TiVPd10 (C2/m)

This crystal was derived from VPd5 (Cmmm; itself a constructed crystal) by replacing 50% of the V by Ta in an ordered pattern, then replacing Ta by Ti.

Method
Structure relaxed by r2SCAN in the program VASP. Relaxed separately: PBEsol (VASP), the machine-learned potential PET-OMat-S and BEEF-vdW (VASP).

Computing times, on virtual CPUs of a shared Intel Xeon server
Method | k-points | One run
r2SCAN (VASP) | 6×6×5 | not given
PBEsol (VASP) | 6×6×5 | not given
BEEF-vdW (VASP) | 6×6×5 | not given
PET-OMat-S | n/a | under 1 s on 1 CPU
PBEsol+DMFT (w2dynamics) | 6×6×6 | 22 min on 16 CPUs
One run is the wall time to compute the 12-atom cell from scratch, at fixed geometry with those k-points, plus any analysis of its bands, orbitals and charges, which differs between methods. DMFT's k-points and times are for primitive cells, which can have fewer atoms, and one run covers its bands and all the iterations of its loop.

r2SCAN tends to overstate a metal's moments. BEEF-vdW is a GGA with nonlocal correlation for dispersion forces, fitted with surface chemistry in mind. The density of states is a broadened average over interpolated bands, and can be 20% or more from the value at the Fermi level itself. The spins were started parallel, and another order may lie lower.

Structure
The crystal is monoclinic (C2/m). Its primitive cell in POSCAR format:
TiVPd10
1.0
0.0001 -3.9267 3.898
-0.0001 -3.9267 -3.898
5.8072 0 1.9492
Ti V Pd
1 1 10
Direct
0 0 0
0.5 0.5 0
0.5 0 0
0 0.5 0
0.1687 0.8313 0.323
0.6704 0.3296 0.3213
0.3296 0.6704 0.6787
0.8313 0.1687 0.677
0.3333 0.1692 0.6718
0.8308 0.6667 0.6718
0.6667 0.8308 0.3282
0.1692 0.3333 0.3282

Properties
Property | Method and value
Formation energy (eV/atom) | r2SCAN gives −0.366, PBEsol gives −0.357, PET-OMat-S gives −0.359, BEEF-vdW gives −0.315
Spin moment per atom (μB) | r2SCAN gives 0.14, PBEsol gives 0.05, BEEF-vdW gives 0.10
Volume per atom (Å³) | r2SCAN gives 14.81, PBEsol gives 14.35, PET-OMat-S gives 15.03, BEEF-vdW gives 15.43
Bulk modulus (GPa) | PET-OMat-S gives 167
Density of states within 0.4 eV of E_F (states/eV per atom) | r2SCAN gives 0.81, PBEsol gives 0.88, BEEF-vdW gives 0.92

It has no band gap in r2SCAN, and the states at the Fermi level are mainly Pd d. Dynamical mean-field theory (PBEsol+DMFT in w2dynamics; U = 5.1 eV and J = 0.7 eV on Pd d; U = 3.7 eV and J = 0.57 eV on Ti d; U = 4.9 eV and J = 0.64 eV on V d) describes the paramagnet at 600 K. Such results depend on U and J. The paramagnet is a metal whose quasiparticles are damped, so its mass enhancement is rough. It has a mass enhancement of 1.6 and unscreened d moments of up to 1.3 μB.

Stability
At 0 K, PET-OMat-S finds no imaginary vibration at the zone centre.